Relaxed structures from a DFT study of Cr on B's site in free-standing monolayer h-BN

They can include metastable forms and reference structures, such as a clean host or a free molecule. Learned potentials proposed many of the starting structures, and made any amorphous part.

A slab (B80CrN81, net moment 3 μB), relaxed in HSE06:
162
Lattice="22.4557 0 0 -11.2278 19.4472 0 0 0 16" pbc="T T F"
B 1.247 10.803 7.044
N -1.248 12.244 7.035
N 1.247 12.244 7.028
B -0.001 12.965 7.028
B 2.495 12.965 7.044
N 0 14.406 7.032
B 1.247 15.126 7.048
B 9.98 0.001 7.12
B 12.475 0.001 7.124
N 9.979 1.441 7.138
N 12.476 1.441 7.144
B 11.227 2.161 7.142
N -3.744 7.923 7.146
N -1.249 7.923 7.138
N 1.247 7.923 7.129
N 3.743 7.923 7.123
N 6.237 7.922 7.128
N 8.732 7.923 7.143
B -4.992 8.643 7.135
B -2.496 8.643 7.117
B -0.001 8.643 7.105
B 2.495 8.643 7.1
B 4.99 8.643 7.109
B 7.485 8.643 7.132
N -4.991 10.083 7.111
N -2.496 10.083 7.075
N -0.001 10.083 7.057
N 2.495 10.083 7.059
N 4.99 10.083 7.086
N 7.486 10.084 7.133
B -6.239 10.803 7.135
B -3.744 10.803 7.085
B -1.248 10.803 7.052
B 3.743 10.804 7.065
B 6.238 10.803 7.113
N -6.238 12.243 7.147
N -3.744 12.244 7.077
N 3.743 12.244 7.06
N 6.237 12.244 7.129
B -4.991 12.964 7.118
B -2.496 12.965 7.055
B 4.99 12.964 7.104
N -4.99 14.404 7.141
N -2.496 14.405 7.062
N 2.495 14.406 7.055
N 4.99 14.405 7.133
B -3.743 15.125 7.11
B -1.248 15.126 7.051
B 3.742 15.126 7.106
N -3.743 16.566 7.136
N -1.248 16.566 7.068
N 1.247 16.567 7.068
N 3.742 16.566 7.137
B -2.495 17.287 7.109
B 0 17.287 7.074
B 2.495 17.287 7.111
N -2.495 18.727 7.133
N 0 18.728 7.098
N 2.494 18.727 7.139
B 7.487 0 7.197
B 14.967 0 7.208
N 7.483 1.441 7.213
N 14.971 1.441 7.229
B 8.731 2.161 7.172
B 13.724 2.161 7.184
N 8.731 3.601 7.172
N 11.227 3.601 7.15
N 13.723 3.601 7.187
B 7.484 4.321 7.197
B 9.979 4.321 7.155
B 12.475 4.321 7.163
B 14.971 4.321 7.217
N 2.497 5.767 7.248
N 4.989 5.76 7.207
N 7.484 5.761 7.168
N 9.98 5.762 7.152
N 12.475 5.762 7.161
N 14.97 5.761 7.191
N 17.465 5.761 7.233
B -3.745 6.484 7.212
B -1.249 6.485 7.226
B 1.248 6.485 7.217
B 3.744 6.484 7.189
B 6.236 6.481 7.165
B 8.732 6.482 7.151
B 11.227 6.482 7.154
B 13.723 6.482 7.168
B 16.218 6.481 7.191
N 11.227 7.923 7.158
N 13.722 7.923 7.161
N 16.217 7.922 7.155
B 9.98 8.644 7.157
B 12.475 8.643 7.166
B 14.97 8.643 7.154
N 9.98 10.084 7.179
N 12.474 10.084 7.187
N 14.969 10.084 7.154
B 8.733 10.805 7.174
B 11.227 10.805 7.211
B 13.721 10.805 7.188
N 8.733 12.245 7.22
N 13.721 12.245 7.23
B -7.485 12.962 7.211
B 7.484 12.962 7.2
B -6.236 15.123 7.227
B 6.235 15.124 7.225
B -4.988 17.286 7.222
B 4.987 17.286 7.229
B 6.235 2.161 7.288
B 16.219 2.161 7.308
N 6.237 3.601 7.259
N 16.217 3.601 7.282
B 4.988 4.32 7.285
B 17.466 4.32 7.308
N -2.499 5.767 7.265
N -0.001 5.768 7.282
N 11.227 12.244 7.275
B 9.981 12.966 7.3
B 12.474 12.966 7.304
N -7.483 14.4 7.264
N 7.482 14.4 7.26
N -6.233 16.563 7.284
N 6.232 16.563 7.291
N -4.985 18.727 7.253
N 4.984 18.727 7.266
B 5.002 -0.001 7.384
B 17.452 -0.001 7.401
N 4.99 1.442 7.401
N 17.464 1.442 7.421
N 3.743 3.601 7.4
N 18.711 3.602 7.42
B -2.502 4.333 7.397
B -0.001 4.335 7.445
B 2.5 4.333 7.382
N 9.98 14.404 7.416
N 12.474 14.404 7.415
B -8.727 15.114 7.394
B 8.725 15.115 7.396
B -7.474 17.279 7.444
B 3.741 2.16 7.516
B 18.714 2.16 7.534
N -1.258 3.627 7.523
N 1.257 3.627 7.515
B 11.227 15.127 7.53
N -8.716 16.544 7.52
N 8.714 16.544 7.53
B 7.472 17.279 7.456
N -7.458 18.722 7.515
N 7.457 18.722 7.532
N 2.503 1.445 7.755
N 19.952 1.445 7.77
B -1.26 2.212 7.809
B 1.259 2.212 7.801
N 11.227 16.556 7.767
B -9.942 17.25 7.806
B 9.941 17.251 7.814
B -8.683 19.432 7.8
B 8.682 19.431 7.816
N 0.001 1.618 8.131
N -9.827 18.639 8.128
N 9.827 18.638 8.142
Cr 0.005 0.002 8.972

A slab (B80CrN81, charge -1, net moment 4 μB), relaxed in HSE06:
162
Lattice="22.4557 0 0 -11.2278 19.4472 0 0 0 16" pbc="T T F"
N 1.246 12.246 6.847
N 1.247 7.924 6.925
N 3.743 7.924 6.924
B -0.002 8.641 6.915
B 2.494 8.642 6.895
B 4.99 8.642 6.92
N -2.497 10.084 6.924
N -0.002 10.084 6.87
N 2.494 10.084 6.854
N 4.99 10.083 6.887
B -1.25 10.804 6.888
B 1.246 10.804 6.852
B 3.742 10.804 6.863
B 6.238 10.804 6.923
N -1.25 12.246 6.881
N 3.742 12.245 6.862
N 6.237 12.243 6.932
B -2.498 12.967 6.921
B -0.002 12.966 6.869
B 2.495 12.967 6.861
B 4.991 12.967 6.908
N -2.498 14.407 6.942
N -0.002 14.407 6.891
N 2.494 14.407 6.888
N 4.989 14.406 6.945
B -1.251 15.128 6.931
B 1.247 15.128 6.906
B 3.744 15.128 6.939
B 1.246 6.481 7.026
B 3.741 6.482 7.008
B 6.234 6.479 7.02
B 8.732 6.48 7.047
N -3.743 7.922 7.026
N -1.249 7.924 6.965
N 6.238 7.921 6.962
N 8.733 7.922 7.017
B -4.988 8.641 7.031
B -2.495 8.641 6.968
B 7.485 8.643 6.977
B 9.981 8.644 7.041
N -4.991 10.083 6.997
N 7.486 10.083 6.961
N 9.981 10.083 7.046
B -6.238 10.805 7.03
B -3.744 10.804 6.954
B 8.734 10.808 7.016
N -6.238 12.244 7.039
N -3.745 12.246 6.95
B -4.993 12.968 7.006
B 7.484 12.965 7.014
N -4.993 14.407 7.036
B -3.747 15.129 7.006
B 6.239 15.128 7.046
N -3.746 16.568 7.045
N -1.25 16.568 6.969
N 1.247 16.568 6.951
N 3.742 16.567 6.996
B -2.5 17.288 7.024
B -0.001 17.288 6.98
B 2.497 17.288 6.998
N 0 18.727 7.026
B 7.48 -0.001 7.129
B 9.979 -0.001 7.057
B 12.478 -0.001 7.061
B 14.977 -0.002 7.139
N 7.482 1.441 7.148
N 9.98 1.44 7.086
N 12.479 1.44 7.101
B 8.728 2.158 7.111
B 11.23 2.158 7.097
N 8.733 3.6 7.104
N 11.23 3.6 7.107
B 7.48 4.318 7.106
B 9.98 4.319 7.094
B 12.48 4.318 7.125
N -2.495 5.765 7.144
N 0 5.769 7.109
N 2.498 5.771 7.062
N 4.989 5.76 7.054
N 7.485 5.761 7.055
N 9.981 5.761 7.075
N 12.478 5.76 7.111
B -3.738 6.479 7.111
B -1.247 6.48 7.068
B 11.23 6.481 7.083
B 13.728 6.479 7.116
B 16.226 6.476 7.131
N 11.229 7.922 7.068
N 13.725 7.921 7.089
N 16.221 7.919 7.075
B 12.477 8.643 7.079
B 14.974 8.642 7.073
N 12.476 10.083 7.085
N 14.971 10.083 7.059
B 11.228 10.808 7.091
B 13.723 10.808 7.087
N 8.733 12.245 7.052
N 11.227 12.244 7.149
N 13.721 12.246 7.124
B -7.487 12.968 7.107
N 7.479 14.398 7.074
B -6.243 15.13 7.13
N 6.233 16.563 7.133
B -4.997 17.289 7.139
B 4.993 17.287 7.097
N -2.496 18.727 7.063
N 2.496 18.727 7.058
N 14.979 1.439 7.191
B 6.226 2.158 7.213
B 13.732 2.157 7.151
N 6.236 3.601 7.166
N 13.728 3.599 7.161
B 2.496 4.333 7.238
B 4.981 4.316 7.166
B 14.981 4.316 7.191
N 14.975 5.759 7.15
N 17.471 5.756 7.17
B 9.981 12.973 7.157
B 12.472 12.974 7.193
N -7.485 14.403 7.164
B 8.724 15.118 7.242
N -6.239 16.567 7.195
N -4.989 18.728 7.181
N 4.989 18.726 7.172
B 4.987 0 7.318
N 4.986 1.444 7.332
B 16.237 2.154 7.284
N 3.742 3.605 7.288
N 16.225 3.598 7.263
B -2.488 4.324 7.317
B 0.002 4.332 7.319
B 17.481 4.31 7.274
N 9.978 14.401 7.279
N 12.472 14.404 7.313
B -8.733 15.126 7.303
B 7.48 17.28 7.334
B 6.241 19.441 7.336
N 17.477 1.437 7.399
N -1.251 3.63 7.44
N 1.263 3.641 7.395
N 18.722 3.595 7.389
B 11.223 15.14 7.435
N -8.724 16.547 7.442
N 8.708 16.532 7.401
B -7.49 17.289 7.368
B 18.746 2.144 7.537
B 3.723 2.157 7.452
N -7.468 18.728 7.45
N 7.464 18.718 7.454
N 2.501 1.46 7.736
N 11.218 16.546 7.717
N 19.972 1.438 7.819
B 1.246 2.244 7.826
B 9.917 17.245 7.806
B -9.954 17.269 7.776
B -8.711 19.432 7.785
B -1.218 2.224 7.867
B 8.703 19.397 7.857
N -9.833 18.636 8.117
N 9.778 18.57 8.243
N 0.029 1.721 8.284
Cr -11.199 19.425 9.153

A slab (B80CrN81, charge +1, net moment 2 μB), relaxed in rev-vdW-DF2:
162
Lattice="22.5838 0 0 -11.2919 19.5581 0 0 0 16" pbc="T T F"
B 10.038 0.002 7.179
B 12.546 0.002 7.178
N 10.036 1.45 7.179
N 12.547 1.45 7.178
B 8.784 2.175 7.207
B 11.292 2.174 7.171
B 13.8 2.175 7.206
N 8.782 3.622 7.201
N 11.292 3.622 7.169
N 13.802 3.622 7.2
B 7.53 4.348 7.234
B 10.038 4.347 7.178
B 12.546 4.347 7.178
B 15.053 4.348 7.232
N 7.528 5.795 7.216
N 10.037 5.794 7.177
N 12.547 5.794 7.176
N 15.056 5.795 7.215
B 6.276 6.521 7.236
B 8.784 6.519 7.192
B 11.292 6.518 7.176
B 13.8 6.519 7.191
B 16.308 6.521 7.235
N -3.765 7.97 7.249
N 3.765 7.97 7.249
N 6.274 7.967 7.215
N 8.783 7.967 7.195
N 11.292 7.966 7.189
N 13.801 7.967 7.194
N 16.31 7.967 7.214
B -5.021 8.694 7.22
B -2.511 8.696 7.244
B 2.511 8.696 7.245
B 5.021 8.694 7.22
B 7.529 8.69 7.205
B 10.038 8.689 7.202
B 12.546 8.689 7.201
B 15.054 8.691 7.205
N -5.019 10.141 7.206
N -2.51 10.142 7.207
N 0 10.142 7.211
N 2.51 10.142 7.207
N 5.019 10.141 7.206
N 7.529 10.139 7.217
N 10.038 10.138 7.233
N 12.546 10.138 7.233
N 15.055 10.139 7.217
B -3.765 10.866 7.2
B -1.255 10.867 7.195
B 1.255 10.867 7.195
B 3.765 10.866 7.2
B 6.274 10.862 7.217
B 8.783 10.86 7.245
B 13.801 10.86 7.245
B 16.31 10.862 7.217
N -6.273 12.311 7.237
N -3.764 12.314 7.195
N -1.255 12.315 7.174
N 1.255 12.315 7.174
N 3.764 12.314 7.194
N 6.273 12.311 7.236
B -5.018 13.036 7.224
B -2.509 13.039 7.181
B 0 13.04 7.167
B 2.509 13.039 7.18
B 5.018 13.036 7.222
N -5.019 14.487 7.247
N -2.51 14.489 7.181
N 0 14.489 7.159
N 2.51 14.489 7.18
N 5.019 14.487 7.245
B -3.763 15.211 7.218
B -1.255 15.213 7.167
B 1.255 15.213 7.166
B 3.763 15.211 7.216
N -3.765 16.662 7.232
N -1.255 16.662 7.168
N 1.255 16.662 7.168
N 3.765 16.662 7.229
B -2.508 17.387 7.198
B 0 17.386 7.164
B 2.508 17.387 7.196
N -2.509 18.835 7.203
N 0 18.835 7.165
N 2.509 18.835 7.201
B 7.533 0.003 7.254
B 15.051 0.003 7.252
N 7.526 1.45 7.254
N 15.058 1.45 7.252
B 6.277 2.178 7.319
B 16.307 2.178 7.317
N 6.273 3.623 7.296
N 16.31 3.623 7.295
B 5.025 4.351 7.342
B 17.559 4.351 7.34
N 5.02 5.796 7.289
N 17.564 5.796 7.288
B -3.77 6.527 7.3
B 3.77 6.527 7.301
N -1.255 7.971 7.284
N 1.255 7.971 7.284
B 0 8.697 7.259
B 11.292 10.858 7.262
N 8.783 12.31 7.296
N 11.292 12.309 7.331
N 13.801 12.31 7.297
B 7.525 13.028 7.29
B 15.058 13.028 7.291
N -7.524 14.478 7.349
N 7.524 14.478 7.347
B -6.269 15.205 7.319
B 6.269 15.205 7.317
B -5.013 17.385 7.302
B 5.013 17.385 7.299
N -5.015 18.835 7.317
N 5.015 18.835 7.314
B 5.037 0.005 7.419
B 17.547 0.005 7.416
N 5.018 1.452 7.42
N 17.566 1.452 7.418
N -2.513 5.804 7.373
N 0 5.804 7.43
N 2.513 5.804 7.373
B -1.259 6.53 7.362
B 1.259 6.53 7.363
B 10.037 13.027 7.362
B 12.547 13.027 7.363
N -6.271 16.658 7.365
N 6.271 16.658 7.361
B 3.773 2.183 7.525
B 18.81 2.183 7.523
N 3.767 3.627 7.453
N 18.817 3.627 7.451
B -2.524 4.367 7.476
B 2.523 4.367 7.477
N 10.037 14.479 7.469
N 12.547 14.479 7.47
B 8.773 15.186 7.46
B 13.811 15.186 7.462
B -7.513 17.373 7.495
B 7.513 17.373 7.491
N -7.511 18.832 7.533
N 7.511 18.832 7.529
N -1.265 3.651 7.622
N 1.265 3.651 7.623
B 0 4.373 7.57
B 11.292 15.189 7.562
N -8.765 16.633 7.578
N 8.765 16.633 7.575
B 2.562 0.005 7.738
B 20.021 0.005 7.735
N 2.513 1.459 7.725
N 20.07 1.459 7.724
B -1.286 2.233 7.833
B 1.286 2.233 7.834
N 11.292 16.645 7.765
B -10.001 17.323 7.798
B 10.001 17.324 7.796
N -9.915 18.76 8.027
N 9.915 18.76 8.023
N 0 1.607 8.169
Cr 11.291 19.522 8.841

A slab (B80CrN81, net moment 3 μB), relaxed in rev-vdW-DF2:
162
Lattice="22.5838 0 0 -11.2919 19.5581 0 0 0 16" pbc="T T F"
B 10.038 0.001 7.142
B 12.546 0.001 7.142
B 11.292 2.174 7.15
B 11.292 6.519 7.148
N 6.274 7.968 7.147
N 8.783 7.968 7.145
N 11.292 7.968 7.146
N 13.801 7.968 7.146
N 16.31 7.968 7.149
B -5.019 8.693 7.138
B -2.51 8.693 7.138
B 0 8.693 7.139
B 2.51 8.693 7.137
B 5.019 8.693 7.137
B 7.528 8.692 7.141
B 10.037 8.693 7.149
B 12.546 8.693 7.149
B 15.056 8.692 7.142
N -5.019 10.141 7.118
N -2.51 10.141 7.103
N 0 10.142 7.098
N 2.51 10.141 7.102
N 5.019 10.141 7.117
N 7.529 10.141 7.141
N 15.055 10.141 7.141
B -6.274 10.865 7.133
B -3.764 10.866 7.104
B -1.255 10.866 7.089
B 1.255 10.866 7.088
B 3.764 10.866 7.103
B 6.274 10.865 7.132
N -6.273 12.313 7.148
N -3.764 12.314 7.098
N -1.255 12.315 7.073
N 1.255 12.315 7.073
N 3.764 12.314 7.098
N 6.273 12.313 7.148
B -5.019 13.038 7.13
B -2.509 13.039 7.084
B 0 13.039 7.069
B 2.509 13.039 7.084
B 5.019 13.038 7.131
N -2.509 14.488 7.09
N 0 14.488 7.07
N 2.509 14.488 7.091
B -3.764 15.212 7.13
B -1.255 15.212 7.084
B 1.255 15.212 7.084
B 3.764 15.212 7.131
N -1.254 16.661 7.1
N 1.255 16.661 7.1
B -2.509 17.385 7.133
B 0 17.386 7.106
B 2.509 17.385 7.134
N 0 18.834 7.125
B 7.531 0.001 7.208
B 15.053 0.001 7.21
N 7.527 1.449 7.22
N 10.037 1.449 7.152
N 12.547 1.449 7.153
N 15.057 1.449 7.222
B 8.782 2.173 7.18
B 13.802 2.173 7.182
N 8.782 3.622 7.178
N 11.292 3.622 7.152
N 13.802 3.622 7.179
B 7.527 4.346 7.202
B 10.037 4.346 7.158
B 12.547 4.346 7.159
B 15.056 4.346 7.204
N 5.019 5.794 7.221
N 7.528 5.795 7.177
N 10.037 5.795 7.152
N 12.547 5.795 7.152
N 15.056 5.795 7.178
N 17.565 5.794 7.223
B -3.766 6.522 7.211
B -1.256 6.523 7.237
B 1.256 6.523 7.237
B 3.766 6.522 7.21
B 6.273 6.519 7.179
B 8.782 6.519 7.155
B 13.801 6.519 7.156
B 16.311 6.519 7.181
N -3.765 7.969 7.155
N -1.255 7.97 7.162
N 1.255 7.97 7.162
N 3.765 7.969 7.154
N 10.038 10.142 7.166
N 12.546 10.142 7.166
B 8.783 10.866 7.17
B 11.292 10.866 7.191
B 13.8 10.866 7.17
N 8.784 12.315 7.214
N 13.8 12.315 7.213
B -7.527 13.036 7.204
B 7.527 13.036 7.204
N -5.018 14.487 7.153
N 5.018 14.487 7.154
B -6.271 15.21 7.23
B 6.271 15.209 7.232
N -3.763 16.66 7.154
N 3.763 16.66 7.155
B -5.016 17.384 7.23
B 5.016 17.384 7.232
N -2.508 18.834 7.155
N 2.508 18.834 7.156
B 6.272 2.173 7.287
B 16.312 2.173 7.289
N 6.273 3.622 7.26
N 16.31 3.622 7.262
B 5.018 4.345 7.288
B 17.566 4.345 7.29
N -2.512 5.801 7.264
N 0 5.801 7.292
N 2.512 5.801 7.263
N 11.292 12.314 7.254
B 10.038 13.04 7.284
B 12.546 13.04 7.284
N -7.525 14.482 7.259
N 7.525 14.482 7.26
N -6.268 16.658 7.286
N 6.268 16.658 7.287
N -5.013 18.833 7.259
N 5.013 18.833 7.261
B 5.031 0 7.378
B 17.553 0 7.38
N 5.02 1.45 7.391
N 17.564 1.45 7.394
N 3.766 3.622 7.393
N 18.818 3.622 7.395
B -2.516 4.357 7.382
B 0 4.36 7.439
B 2.515 4.357 7.381
N 10.038 14.485 7.395
N 12.546 14.485 7.394
B -8.776 15.201 7.38
B 8.776 15.201 7.381
B -7.516 17.378 7.435
B 7.516 17.378 7.437
B 3.764 2.173 7.498
B 18.82 2.173 7.5
N -1.264 3.647 7.506
N 1.264 3.647 7.505
B 11.292 15.211 7.502
N -8.766 16.64 7.505
N 8.766 16.64 7.506
N -7.502 18.829 7.502
N 7.502 18.829 7.504
N 2.517 1.453 7.722
N 20.066 1.453 7.724
N 11.292 16.651 7.727
B -1.268 2.221 7.773
B 1.268 2.221 7.772
B -10.003 17.349 7.774
B 10.003 17.349 7.775
B -8.735 19.546 7.771
B 8.735 19.546 7.773
N 0 1.616 8.085
N -9.892 18.75 8.085
N 9.892 18.75 8.086
Cr 0 0 8.931

A slab (B80CrN81, charge -1, net moment 4 μB), relaxed in rev-vdW-DF2:
162
Lattice="22.5838 0 0 -11.2919 19.5581 0 0 0 16" pbc="T T F"
N 2.508 10.141 6.934
B 1.253 10.864 6.927
B 3.764 10.865 6.929
N -1.257 12.313 6.938
N 1.253 12.313 6.9
N 3.763 12.314 6.912
B -0.002 13.038 6.911
B 2.508 13.038 6.9
N -0.002 14.487 6.907
N 2.507 14.487 6.902
B -1.257 15.212 6.938
B 1.254 15.212 6.907
B 3.764 15.212 6.943
N -1.256 16.66 6.95
N 1.253 16.66 6.925
B -0.001 17.385 6.946
B 10.038 0 7.004
B 12.549 0 7.003
N 10.04 1.449 7.028
N 12.551 1.449 7.04
B 11.296 2.173 7.041
B 6.273 6.519 7.048
N 1.254 7.968 7.026
N 3.765 7.971 7
N 6.275 7.97 7.01
N 8.785 7.971 7.049
B -0.001 8.689 7.014
B 2.508 8.69 6.983
B 5.019 8.693 6.985
B 7.53 8.696 7.023
N -2.51 10.14 7.008
N -0.001 10.14 6.957
N 5.019 10.142 6.954
N 7.53 10.145 7.02
B -3.765 10.865 7.028
B -1.256 10.864 6.965
B 6.274 10.868 6.983
N -3.766 12.314 7.011
N 6.273 12.314 6.987
B -2.512 13.039 6.969
B 5.019 13.04 6.95
N -2.511 14.487 6.967
N 5.016 14.486 6.967
B -3.767 15.213 7.025
N -3.764 16.66 7.041
N 3.761 16.66 6.974
B -2.512 17.385 7
B 2.51 17.385 6.963
N -2.506 18.834 7.019
N 0.001 18.834 6.974
N 2.509 18.833 7.005
B 7.529 0 7.087
B 15.059 -0.002 7.088
N 7.531 1.45 7.099
N 15.061 1.447 7.138
B 8.783 2.173 7.061
B 13.81 2.171 7.098
N 6.277 3.624 7.14
N 8.786 3.623 7.066
N 11.296 3.623 7.062
N 13.806 3.621 7.121
B 7.527 4.346 7.085
B 10.04 4.347 7.062
B 12.552 4.346 7.092
N 2.514 5.803 7.138
N 5.021 5.797 7.086
N 7.531 5.797 7.058
N 10.041 5.797 7.065
N 12.55 5.796 7.1
B 1.254 6.517 7.12
B 3.765 6.521 7.071
B 8.784 6.521 7.055
B 11.295 6.521 7.084
B 13.807 6.519 7.124
N -3.763 7.966 7.105
N -1.255 7.967 7.068
N 11.294 7.971 7.094
N 13.804 7.97 7.121
N 16.313 7.967 7.125
B -5.016 8.691 7.099
B -2.508 8.689 7.058
B 10.039 8.698 7.08
B 12.549 8.697 7.118
B 15.059 8.694 7.122
N -5.019 10.141 7.069
N 10.039 10.146 7.105
N 12.547 10.146 7.145
N 15.056 10.144 7.123
B -6.273 10.869 7.098
B 8.785 10.874 7.079
N -6.274 12.316 7.106
N 8.784 12.32 7.12
B -5.021 13.041 7.063
B 7.528 13.042 7.071
N -5.02 14.488 7.076
N 7.522 14.483 7.119
B 6.272 15.212 7.067
N 6.264 16.655 7.133
B -5.021 17.386 7.133
B 5.018 17.384 7.073
N 5.012 18.831 7.131
B 6.27 2.172 7.172
B 16.324 2.166 7.248
N 16.315 3.619 7.242
B 5.016 4.344 7.166
B 15.065 4.342 7.171
N -2.508 5.794 7.225
N 0.001 5.797 7.203
N 15.06 5.794 7.154
N 17.57 5.789 7.206
B -3.759 6.514 7.178
B -1.253 6.515 7.164
B 16.318 6.515 7.161
B 11.293 10.876 7.158
B 13.801 10.874 7.155
N 11.291 12.32 7.228
N 13.799 12.321 7.2
B -7.53 13.046 7.177
B 10.038 13.054 7.232
N -7.528 14.489 7.227
B -6.276 15.216 7.171
N -6.271 16.66 7.213
N -5.01 18.834 7.152
B 5.028 0 7.286
N 5.026 1.452 7.286
N 3.77 3.627 7.28
B 17.578 4.334 7.283
B 2.514 4.355 7.276
B 12.542 13.056 7.273
B 8.773 15.211 7.295
B 7.514 17.377 7.343
B 6.268 19.55 7.305
N 17.568 1.444 7.368
B 3.759 2.171 7.403
N 18.825 3.613 7.4
N 1.272 3.651 7.427
B -2.503 4.342 7.367
B 0.003 4.347 7.376
N 10.034 14.492 7.354
N 12.541 14.496 7.393
B -8.783 15.219 7.367
N 8.754 16.635 7.441
B -7.527 17.387 7.382
N -7.495 18.834 7.434
N 7.492 18.821 7.446
B 18.84 2.153 7.521
N -1.258 3.634 7.483
B 11.284 15.239 7.512
N -8.774 16.652 7.486
N 2.533 1.463 7.654
B 1.268 2.218 7.74
B -8.739 19.548 7.741
N 20.069 1.435 7.793
B -1.241 2.195 7.809
N 11.276 16.661 7.787
B -10.014 17.385 7.808
B 9.959 17.358 7.876
B 8.722 19.502 7.88
N 0.033 1.622 8.096
N -9.875 18.776 8.092
N 9.784 18.685 8.338
Cr 0.029 0.015 9.1
